Relaxed structures from a DFT study of these cases:
- H2 adsorbed on amorphous TiO2 with 4.1 OH per nm², carrying the product of O-H* + Ru(PhEt)(Et-chd) → O-Ru(PhEt)(Et-chd·H)*
- the reaction Ru(PhEt)(Et-chd·H)* + H2 → Ru(Et-chd·H)(H2)* + PhEt (with the co-reactant's H-H bond parted) on amorphous TiO2 with 4.1 OH per nm², carrying the product of O-H* + Ru(PhEt)(Et-chd) → O-Ru(PhEt)(Et-chd·H)*
- the reaction Ru(PhEt)(Et-chd·H)* + H2 → RuH(PhEt)(Et-chd·H)* + H* (with that H on an atom that held the fragment) on amorphous TiO2 with 4.1 OH per nm², carrying the product of O-H* + Ru(PhEt)(Et-chd) → O-Ru(PhEt)(Et-chd·H)*
- the reaction Ru(PhEt)(Et-chd·H)* + H2 → RuH(PhEt)* + Et-chd·H2 on amorphous TiO2 with 4.1 OH per nm², carrying the product of O-H* + Ru(PhEt)(Et-chd) → O-Ru(PhEt)(Et-chd·H)*

They can include metastable forms and reference structures, such as a clean host or a free molecule. Learned potentials proposed many of the starting structures, and made any amorphous part.

A slab (C8H16O75RuTi36), relaxed in r2SCAN+rVV10 with the first 47 atoms held:
136
Lattice="13 0 0 -6.5 11.2583 0 0 0 30" pbc="T T F"
O 7.145 3.862 6
O -3.152 5.491 6.403
O 4.19 3.112 6.476
O 3.922 0.177 6.751
Ti 8.773 4.061 6.781
O -2.293 8.465 6.923
O 9.6 2.466 7.042
Ti 5.65 3.967 7.07
Ti -2.344 6.75 7.476
Ti 3.905 1.723 7.724
O 5.365 5.664 7.66
Ti -2.189 10.043 7.885
O -0.652 6.258 7.987
Ti 9.406 1.253 8.396
O 8.118 4.448 8.43
O 4.618 8.38 8.356
O 4.009 11.092 8.418
O 5.609 2.754 8.466
O 7.615 0.843 8.588
O 2.293 1.978 8.579
O -0.467 9.516 8.633
O -3.709 9.711 8.83
Ti 5.281 6.845 9.042
O 4.681 0.531 9.054
O -3.212 6.684 9.059
O 7.301 7.459 9.077
O 1.489 4.777 9.332
O 6.505 10.214 9.358
Ti 4.756 9.804 9.48
Ti 6.247 1.338 9.596
Ti 8.244 5.801 9.605
Ti 0.102 5.889 9.558
Ti -5.104 9.102 9.731
O 9.808 2.031 9.946
O 3.756 6.204 9.909
Ti 1.299 1.832 10.098
Ti 0.307 9.35 10.187
O 2.165 9.78 10.227
O -0.526 1.768 10.281
O 6.402 5.481 10.282
O 0.693 7.411 10.531
Ti 2.87 4.807 10.566
O -1.097 5.112 10.661
O 4.293 3.589 10.766
O 5.373 8.192 10.752
O -0.17 11.157 10.923
O 1.778 0.325 10.963
O 6.785 2.574 11.072
Ti 10.988 1.424 11.197
O 8.906 5.045 11.157
O 1.808 3.078 11.344
O -1.391 8.99 11.279
O 4.389 10.725 11.273
Ti 5.806 4.259 11.444
O -4.392 8.751 11.435
Ti -2.451 4.957 11.843
Ti 2.666 10.119 11.963
O 10.709 3.058 12.146
O 1.962 5.509 12.103
O 8.77 0.715 12.165
Ti 1.502 7.292 12.305
Ti -2.835 8.579 12.34
O 4.68 5.586 12.368
Ti 5.066 7.501 12.357
O 3.127 8.124 12.364
O 0.937 9.354 12.429
O -2.438 6.768 12.542
Ti -0.75 10.407 12.634
Ti 2.137 0.091 12.725
Ti 7.457 1.838 12.673
O -2.715 10.621 12.738
O 6.792 6.974 13.004
O 11.911 1.181 13.092
Ti 1.869 3.403 13.213
O 6.331 3.899 13.319
O 5.466 8.982 13.444
O 6.239 0.756 13.464
O 2.158 1.652 13.59
O -5.583 10.339 13.626
O -2.227 4.743 13.799
O 0.489 6.906 13.843
Ti -1.461 2.999 13.884
Ti 5.397 10.798 13.915
O 0.257 3.671 13.951
H 0.243 5.975 13.97
Ti 7.322 8.36 14.002
O -1.173 9.176 13.96
O 3.484 10.462 14.012
O 8.383 2.611 14.116
O -3.78 8.186 14.074
O 3.26 4.02 14.229
Ti 4.78 4.955 14.194
Ti -2.921 6.436 14.448
O 4.391 6.691 14.679
H 7.099 0.357 14.934
Ti 7.497 4.153 15.044
O 8.521 5.613 15.03
H 4.326 1.124 15.061
O 10.774 2.398 15.38
Ti -0.424 8.32 15.388
O 1.414 8.842 15.421
O 7.877 0.327 15.523
O -1.644 6.841 15.571
Ti 2.693 10.02 15.642
H -3.939 10.663 15.573
O 5.87 4.629 15.69
O 6.735 8.168 15.704
O 5.771 11.099 15.666
Ti 9.05 1.853 15.792
C 3.995 0.976 16.083
H 6.207 10.361 16.119
Ti 5.031 7.573 16.153
C 2.979 0.011 16.367
O 8.14 3.178 16.531
O 3.993 8.989 16.467
O 9.797 0.343 16.837
O -0.946 9.245 16.756
H 10.768 0.328 16.88
H 5.296 2.537 16.865
C 4.554 1.788 17.114
H 5.446 5.648 17.44
Ru -1.523 10.971 17.464
O 5.056 6.518 17.619
C -3.78 10.963 17.694
H -4.412 10.12 17.947
H -0.021 11.216 18.006
C 4.26 1.518 18.468
C 3.418 0.402 18.737
H 3.909 4.192 19.043
H 5.885 2.634 19.248
C 4.888 2.32 19.567
H 3.289 0.084 19.765
C 4.034 3.542 19.911
H 3.041 3.243 20.251
H 5.019 1.686 20.448
H 4.503 4.128 20.702

A slab (C8H16O75RuTi36), relaxed in r2SCAN+rVV10 with the first 47 atoms held:
136
Lattice="13 0 0 -6.5 11.2583 0 0 0 30" pbc="T T F"
O 7.145 3.862 6
O -3.152 5.491 6.403
O 4.19 3.112 6.476
O 3.922 0.177 6.751
Ti 8.773 4.061 6.781
O -2.293 8.465 6.923
O 9.6 2.466 7.042
Ti 5.65 3.967 7.07
Ti -2.344 6.75 7.476
Ti 3.905 1.723 7.724
O 5.365 5.664 7.66
Ti -2.189 10.043 7.885
O -0.652 6.258 7.987
Ti 9.406 1.253 8.396
O 8.118 4.448 8.43
O 4.618 8.38 8.356
O 4.009 11.092 8.418
O 5.609 2.754 8.466
O 7.615 0.843 8.588
O 2.293 1.978 8.579
O -0.467 9.516 8.633
O -3.709 9.711 8.83
Ti 5.281 6.845 9.042
O 4.681 0.531 9.054
O -3.212 6.684 9.059
O 7.301 7.459 9.077
O 1.489 4.777 9.332
O 6.505 10.214 9.358
Ti 4.756 9.804 9.48
Ti 6.247 1.338 9.596
Ti 8.244 5.801 9.605
Ti 0.102 5.889 9.558
Ti -5.104 9.102 9.731
O 9.808 2.031 9.946
O 3.756 6.204 9.909
Ti 1.299 1.832 10.098
Ti 0.307 9.35 10.187
O 2.165 9.78 10.227
O -0.526 1.768 10.281
O 6.402 5.481 10.282
O 0.693 7.411 10.531
Ti 2.87 4.807 10.566
O -1.097 5.112 10.661
O 4.293 3.589 10.766
O 5.373 8.192 10.752
O -0.17 11.157 10.923
O 1.778 0.325 10.963
O 6.77 2.562 11.077
Ti 10.99 1.417 11.198
O 8.897 5.028 11.15
O -1.415 8.983 11.212
O 1.811 3.08 11.345
O 4.383 10.717 11.284
Ti 5.808 4.262 11.445
O -4.395 8.776 11.434
Ti -2.458 4.953 11.835
Ti 2.66 10.092 11.954
O 8.771 0.699 12.141
O 10.702 3.058 12.143
O 1.983 5.518 12.1
Ti 1.494 7.288 12.302
Ti -2.814 8.574 12.319
O 4.71 5.588 12.392
Ti 5.079 7.514 12.367
O 3.12 8.139 12.38
O 0.916 9.343 12.399
O -2.473 6.757 12.526
Ti -0.778 10.415 12.608
Ti 2.129 0.086 12.732
Ti 7.452 1.789 12.658
O -2.708 10.646 12.701
O 6.798 7.034 12.987
O 11.904 1.185 13.089
Ti 1.889 3.39 13.211
O 6.368 3.897 13.32
O 6.286 0.686 13.507
O 5.407 9.004 13.482
O 2.149 1.648 13.601
O -5.599 10.351 13.632
O -2.212 4.753 13.793
O 0.418 6.827 13.778
O -1.243 9.07 13.814
Ti -1.438 3.007 13.86
O 0.273 3.695 13.932
H 0.185 5.89 13.885
Ti 7.326 8.413 14.008
Ti 5.317 10.81 13.955
O 8.371 2.51 14.125
O -3.801 8.172 14.066
O 3.44 10.585 14.14
O 3.285 4.015 14.217
Ti 4.819 4.921 14.212
Ti -2.947 6.441 14.441
O 4.451 6.647 14.732
H 7.034 0.309 15.017
Ti 7.52 4.095 15.042
O 8.508 5.577 15.008
Ti -0.406 8.289 15.246
O 1.481 8.725 15.179
O 10.803 2.411 15.364
O -1.694 6.897 15.583
O 7.707 0.269 15.733
O 5.9 4.518 15.716
O 6.747 8.195 15.712
O 5.78 11.116 15.697
Ti 9.115 1.804 15.769
Ti 2.622 9.919 15.754
H 6.318 10.426 16.112
Ti 5.072 7.565 16.181
O 8.255 3.143 16.53
O 3.958 8.927 16.523
O -0.634 9.444 16.497
H 10.85 0.318 16.713
O 9.878 0.375 16.825
H 5.51 5.601 17.397
H 1.603 9.764 17.528
O 5.164 6.481 17.619
Ru 0.332 10.819 17.606
H 6.078 2.455 17.668
H 4.127 0.9 17.845
C 6.145 1.562 18.279
C 5.047 0.69 18.372
H 8.229 1.92 18.771
C 7.389 1.25 18.899
H -2.041 9.949 18.979
C -1.266 10.702 19.035
C 7.569 0.023 19.581
H 9.685 0.084 19.55
C -0.042 10.379 19.667
H 0.088 9.407 20.125
H 2.517 9.843 20.17
C 2.396 10.929 20.182
C 9.013 0.204 21.61
H 8.921 1.291 21.63
H 3.479 11.195 22.041
H 1.732 11.049 22.251

A slab (C16H30O75RuTi36), relaxed in r2SCAN+rVV10 with the first 47 atoms held:
158
Lattice="13 0 0 -6.5 11.2583 0 0 0 30" pbc="T T F"
O 7.145 3.862 6
O -3.152 5.491 6.403
O 4.19 3.112 6.476
O 3.922 0.177 6.751
Ti 8.773 4.061 6.781
O -2.293 8.465 6.923
O 9.6 2.466 7.042
Ti 5.65 3.967 7.07
Ti -2.344 6.75 7.476
Ti 3.905 1.723 7.724
O 5.365 5.664 7.66
Ti -2.189 10.043 7.885
O -0.652 6.258 7.987
Ti 9.406 1.253 8.396
O 8.118 4.448 8.43
O 4.618 8.38 8.356
O 4.009 11.092 8.418
O 5.609 2.754 8.466
O 7.615 0.843 8.588
O 2.293 1.978 8.579
O -0.467 9.516 8.633
O -3.709 9.711 8.83
Ti 5.281 6.845 9.042
O 4.681 0.531 9.054
O -3.212 6.684 9.059
O 7.301 7.459 9.077
O 1.489 4.777 9.332
O 6.505 10.214 9.358
Ti 4.756 9.804 9.48
Ti 6.247 1.338 9.596
Ti 8.244 5.801 9.605
Ti 0.102 5.889 9.558
Ti -5.104 9.102 9.731
O 9.808 2.031 9.946
O 3.756 6.204 9.909
Ti 1.299 1.832 10.098
Ti 0.307 9.35 10.187
O 2.165 9.78 10.227
O -0.526 1.768 10.281
O 6.402 5.481 10.282
O 0.693 7.411 10.531
Ti 2.87 4.807 10.566
O -1.097 5.112 10.661
O 4.293 3.589 10.766
O 5.373 8.192 10.752
O -0.17 11.157 10.923
O 1.778 0.325 10.963
O 6.781 2.57 11.079
Ti 10.989 1.423 11.196
O 8.905 5.042 11.155
O 1.808 3.083 11.337
O -1.387 8.98 11.262
O 4.389 10.722 11.275
Ti 5.807 4.26 11.447
O -4.391 8.754 11.436
Ti -2.452 4.956 11.841
Ti 2.668 10.11 11.958
O 10.706 3.058 12.146
O 1.965 5.506 12.107
O 8.769 0.707 12.168
Ti 1.496 7.292 12.308
Ti -2.821 8.575 12.33
O 4.682 5.582 12.378
Ti 5.067 7.499 12.356
O 3.126 8.126 12.372
O 0.936 9.352 12.429
O -2.443 6.764 12.539
Ti -0.751 10.41 12.631
Ti 2.139 0.095 12.725
Ti 7.455 1.826 12.677
O -2.709 10.635 12.696
O 6.797 6.976 12.981
O 11.91 1.183 13.081
Ti 1.874 3.416 13.206
O 6.335 3.895 13.326
O 6.247 0.742 13.479
O 5.462 8.976 13.451
O 2.152 1.663 13.572
O -5.589 10.347 13.631
O -2.217 4.746 13.798
O 0.478 6.912 13.836
Ti -1.45 3.003 13.876
O 0.264 3.679 13.949
O -1.205 9.161 13.925
Ti 5.405 10.803 13.914
H 0.232 5.982 13.967
Ti 7.324 8.36 13.981
O 3.497 10.479 14.035
O 8.384 2.593 14.124
O -3.781 8.183 14.069
O 3.263 4.017 14.237
Ti 4.789 4.943 14.205
Ti -2.928 6.431 14.448
O 4.407 6.679 14.699
H 7.092 0.342 14.994
O 8.514 5.592 15.022
H -2.941 10.297 15.044
Ti 7.494 4.131 15.059
H 4.357 1.398 15.279
O 10.793 2.409 15.379
Ti -0.446 8.355 15.403
O 1.408 8.84 15.435
O 7.877 0.319 15.572
O -1.674 6.861 15.585
O 5.807 11.167 15.65
O 5.866 4.59 15.708
O 6.764 8.13 15.685
Ti 2.698 10.012 15.653
Ti 9.078 1.849 15.785
C -3.186 10.866 15.931
C 3.823 0.907 16.081
Ti 5.055 7.586 16.15
H 6.529 10.672 16.061
O 8.173 3.161 16.546
O 3.995 8.988 16.478
O -0.977 9.319 16.7
O 9.831 0.34 16.837
H -4.263 9.189 16.801
H 10.803 0.308 16.859
C -3.918 10.205 16.955
C 3.697 1.495 17.355
H 5.471 5.652 17.411
H 4.154 2.458 17.547
O 5.117 6.533 17.617
H -3.498 6.973 17.838
Ru -1.93 10.765 17.796
H 7.183 0.547 17.884
H 8.779 6.793 17.853
H 1.228 9.388 17.946
H 6.228 9.876 18.091
C -4.142 10.848 18.2
C 2.925 0.872 18.383
C 0.133 11.139 18.539
H -0.444 7.98 18.691
H 6.044 2.463 18.754
C 0.754 9.798 18.84
H 12.779 0.18 18.92
C 6.536 10.38 19.01
H 2.814 1.365 19.341
H -4.736 9.123 19.284
C -4.966 10.19 19.263
C 5.738 0.464 19.445
C -0.313 8.816 19.378
C -1.605 9.582 19.547
H 1.557 9.953 19.571
C 5.736 1.948 19.669
H -2.46 8.958 19.808
H 5.95 9.952 19.823
H 4.741 2.312 19.942
H -4.695 10.602 20.238
H 0.001 8.398 20.344
H 7.728 1.974 20.534
C -1.355 10.774 20.466
C 6.718 2.297 20.793
H -2.28 11.191 20.874
H 6.738 3.375 20.961
H -0.684 10.56 21.316
H 6.436 1.813 21.729

A slab (C16H30O75RuTi36), relaxed in r2SCAN+rVV10 with the first 47 atoms held:
158
Lattice="13 0 0 -6.5 11.2583 0 0 0 30" pbc="T T F"
O 7.145 3.862 6
O -3.152 5.491 6.403
O 4.19 3.112 6.476
O 3.922 0.177 6.751
Ti 8.773 4.061 6.781
O -2.293 8.465 6.923
O 9.6 2.466 7.042
Ti 5.65 3.967 7.07
Ti -2.344 6.75 7.476
Ti 3.905 1.723 7.724
O 5.365 5.664 7.66
Ti -2.189 10.043 7.885
O -0.652 6.258 7.987
Ti 9.406 1.253 8.396
O 8.118 4.448 8.43
O 4.618 8.38 8.356
O 4.009 11.092 8.418
O 5.609 2.754 8.466
O 7.615 0.843 8.588
O 2.293 1.978 8.579
O -0.467 9.516 8.633
O -3.709 9.711 8.83
Ti 5.281 6.845 9.042
O 4.681 0.531 9.054
O -3.212 6.684 9.059
O 7.301 7.459 9.077
O 1.489 4.777 9.332
O 6.505 10.214 9.358
Ti 4.756 9.804 9.48
Ti 6.247 1.338 9.596
Ti 8.244 5.801 9.605
Ti 0.102 5.889 9.558
Ti -5.104 9.102 9.731
O 9.808 2.031 9.946
O 3.756 6.204 9.909
Ti 1.299 1.832 10.098
Ti 0.307 9.35 10.187
O 2.165 9.78 10.227
O -0.526 1.768 10.281
O 6.402 5.481 10.282
O 0.693 7.411 10.531
Ti 2.87 4.807 10.566
O -1.097 5.112 10.661
O 4.293 3.589 10.766
O 5.373 8.192 10.752
O -0.17 11.157 10.923
O 1.778 0.325 10.963
O 6.781 2.571 11.079
Ti 10.989 1.424 11.196
O 8.905 5.041 11.155
O 1.807 3.083 11.338
O -1.385 8.975 11.261
O 4.389 10.724 11.275
Ti 5.806 4.26 11.447
O -4.388 8.748 11.433
Ti -2.452 4.957 11.842
Ti 2.667 10.112 11.961
O 10.71 3.059 12.145
O 1.964 5.507 12.106
O 8.769 0.711 12.167
Ti 1.496 7.292 12.308
Ti -2.819 8.576 12.329
O 4.684 5.583 12.378
Ti 5.065 7.5 12.356
O 3.126 8.125 12.371
O 0.936 9.353 12.43
O -2.443 6.763 12.543
Ti -0.749 10.411 12.629
Ti 2.141 0.098 12.725
Ti 7.455 1.828 12.678
O -2.707 10.636 12.681
O 6.796 6.982 12.99
O 11.907 1.182 13.09
Ti 1.87 3.417 13.207
O 6.335 3.895 13.327
O 5.457 8.982 13.447
O 6.247 0.743 13.478
O 2.153 1.666 13.575
O -5.59 10.346 13.619
O -2.233 4.741 13.803
O 0.481 6.916 13.837
Ti -1.455 3.004 13.88
O 0.258 3.681 13.947
O -1.21 9.162 13.922
Ti 5.398 10.8 13.915
H 0.236 5.986 13.973
Ti 7.325 8.369 13.983
O 3.482 10.469 14.027
O 8.385 2.596 14.125
O -3.784 8.187 14.072
O 3.259 4.025 14.234
Ti 4.787 4.944 14.205
Ti -2.935 6.432 14.45
O 4.411 6.681 14.7
H 7.088 0.346 14.991
O 8.503 5.6 15.028
H -2.816 10.457 14.99
Ti 7.493 4.133 15.061
H 4.524 1.53 15.346
O 10.796 2.396 15.383
Ti -0.459 8.358 15.407
O 1.394 8.848 15.447
O 7.873 0.323 15.57
O -1.674 6.854 15.579
O 5.862 4.584 15.708
O 6.749 8.174 15.693
Ti 2.691 10.013 15.651
O 5.787 11.105 15.666
Ti 9.074 1.85 15.787
C -3.083 11.002 15.885
C 3.949 1.02 16.106
H 6.332 10.418 16.08
Ti 5.05 7.586 16.156
O 8.174 3.165 16.547
O 3.983 8.981 16.485
H -4.25 9.336 16.644
O -1.005 9.315 16.701
O 9.819 0.338 16.84
H 10.792 0.31 16.858
C -3.881 10.333 16.851
C 3.791 1.553 17.401
H 5.476 5.648 17.411
O 5.125 6.529 17.619
H 4.27 2.491 17.651
H 8.852 6.954 17.788
H -3.43 7.154 17.76
Ru -1.914 10.796 17.797
H 7.246 0.442 17.91
H 1.185 9.262 17.996
C -4.177 10.945 18.092
C 2.947 0.923 18.37
H 6.888 10.259 18.54
C 0.153 11.065 18.559
H -0.592 7.947 18.685
H 6.176 2.424 18.781
C 0.703 9.695 18.875
C -5.128 10.254 19.028
H -4.844 9.199 19.084
H 2.811 1.392 19.335
C -0.423 8.764 19.386
C 5.781 0.433 19.458
C -1.671 9.6 19.552
H 1.49 9.813 19.63
C 5.84 1.915 19.69
H -2.564 9.025 19.807
H 4.855 2.312 19.957
H -0.143 8.316 20.349
H 0.888 0.62 20.389
C -5.262 10.845 20.421
C -1.352 10.771 20.477
H 7.822 1.859 20.572
C 6.823 2.218 20.825
H -2.246 11.24 20.896
H 6.883 3.293 21.003
H 7.014 10.272 21
H -4.314 10.822 20.96
H -0.687 10.515 21.32
H 6.515 1.737 21.755

A slab (C16H28O75RuTi36), relaxed in r2SCAN+rVV10 with the first 47 atoms held:
156
Lattice="13 0 0 -6.5 11.2583 0 0 0 30" pbc="T T F"
O 7.145 3.862 6
O -3.152 5.491 6.403
O 4.19 3.112 6.476
O 3.922 0.177 6.751
Ti 8.773 4.061 6.781
O -2.293 8.465 6.923
O 9.6 2.466 7.042
Ti 5.65 3.967 7.07
Ti -2.344 6.75 7.476
Ti 3.905 1.723 7.724
O 5.365 5.664 7.66
Ti -2.189 10.043 7.885
O -0.652 6.258 7.987
Ti 9.406 1.253 8.396
O 8.118 4.448 8.43
O 4.618 8.38 8.356
O 4.009 11.092 8.418
O 5.609 2.754 8.466
O 7.615 0.843 8.588
O 2.293 1.978 8.579
O -0.467 9.516 8.633
O -3.709 9.711 8.83
Ti 5.281 6.845 9.042
O 4.681 0.531 9.054
O -3.212 6.684 9.059
O 7.301 7.459 9.077
O 1.489 4.777 9.332
O 6.505 10.214 9.358
Ti 4.756 9.804 9.48
Ti 6.247 1.338 9.596
Ti 8.244 5.801 9.605
Ti 0.102 5.889 9.558
Ti -5.104 9.102 9.731
O 9.808 2.031 9.946
O 3.756 6.204 9.909
Ti 1.299 1.832 10.098
Ti 0.307 9.35 10.187
O 2.165 9.78 10.227
O -0.526 1.768 10.281
O 6.402 5.481 10.282
O 0.693 7.411 10.531
Ti 2.87 4.807 10.566
O -1.097 5.112 10.661
O 4.293 3.589 10.766
O 5.373 8.192 10.752
O -0.17 11.157 10.923
O 1.778 0.325 10.963
O 6.78 2.57 11.08
Ti 10.989 1.423 11.196
O 8.904 5.042 11.155
O 1.807 3.083 11.337
O -1.388 8.981 11.262
O 4.389 10.723 11.275
Ti 5.807 4.26 11.448
O -4.393 8.756 11.437
Ti -2.452 4.956 11.84
Ti 2.668 10.11 11.957
O 10.706 3.058 12.147
O 1.965 5.507 12.107
O 8.769 0.706 12.17
Ti 1.496 7.292 12.308
Ti -2.823 8.575 12.329
O 4.681 5.582 12.377
Ti 5.067 7.499 12.356
O 3.126 8.128 12.372
O 0.936 9.352 12.429
O -2.443 6.764 12.537
Ti -0.751 10.41 12.632
Ti 2.139 0.094 12.725
Ti 7.454 1.826 12.678
O -2.71 10.634 12.698
O 6.797 6.973 12.98
O 11.914 1.184 13.079
Ti 1.875 3.417 13.206
O 6.337 3.897 13.327
O 6.246 0.742 13.48
O 5.465 8.976 13.451
O 2.153 1.663 13.571
O -5.588 10.348 13.637
O -2.212 4.747 13.797
O 0.476 6.911 13.834
Ti -1.448 3.003 13.876
O -1.203 9.161 13.926
Ti 5.407 10.805 13.915
O 0.266 3.678 13.951
H 0.231 5.98 13.965
Ti 7.322 8.357 13.982
O 3.503 10.482 14.038
O 8.383 2.594 14.124
O -3.781 8.182 14.068
O 3.264 4.017 14.237
Ti 4.789 4.945 14.205
Ti -2.926 6.432 14.448
O 4.404 6.68 14.695
H 7.091 0.341 14.995
O 8.519 5.591 15.029
H -2.946 10.269 15.045
Ti 7.495 4.133 15.06
H 4.326 1.379 15.269
O 10.792 2.411 15.379
Ti -0.443 8.355 15.403
O 1.412 8.837 15.431
O 7.878 0.318 15.571
O -1.676 6.865 15.586
O 5.867 4.596 15.707
O 6.765 8.116 15.683
Ti 2.699 10.012 15.653
O 5.811 11.175 15.651
Ti 9.077 1.848 15.784
C -3.194 10.838 15.93
H 6.595 10.761 16.037
C 3.8 0.885 16.074
Ti 5.053 7.585 16.149
O 8.171 3.158 16.546
O 3.996 8.99 16.477
O -0.968 9.322 16.7
O 9.833 0.34 16.835
H -4.25 9.151 16.808
H 10.805 0.307 16.858
C -3.916 10.171 16.958
C 3.668 1.477 17.346
H 5.47 5.659 17.424
H 4.114 2.446 17.532
O 5.1 6.535 17.618
Ru -1.936 10.759 17.793
H 7.164 0.573 17.874
H 1.235 9.419 17.941
H 6.218 9.893 18.087
C -4.147 10.818 18.2
C 2.904 0.85 18.377
C 0.123 11.16 18.532
H 6.003 2.479 18.741
H -0.416 7.996 18.694
C 0.761 9.828 18.835
H 12.788 0.174 18.954
C 6.533 10.37 19.017
H 2.788 1.346 19.333
H -4.752 9.088 19.272
C -4.971 10.159 19.263
C 5.723 0.477 19.439
C -0.294 8.835 19.378
C -1.594 9.587 19.548
H 1.565 9.993 19.562
C 5.706 1.962 19.658
H -2.442 8.954 19.81
H 5.944 9.93 19.822
H 4.707 2.315 19.935
H -4.69 10.558 20.241
H 0.026 8.425 20.346
H 7.7 2.014 20.513
C -1.357 10.784 20.462
C 6.688 2.326 20.776
H 6.696 3.404 20.942
H -2.286 11.191 20.872
H -0.682 10.58 21.312
H 6.417 1.842 21.716
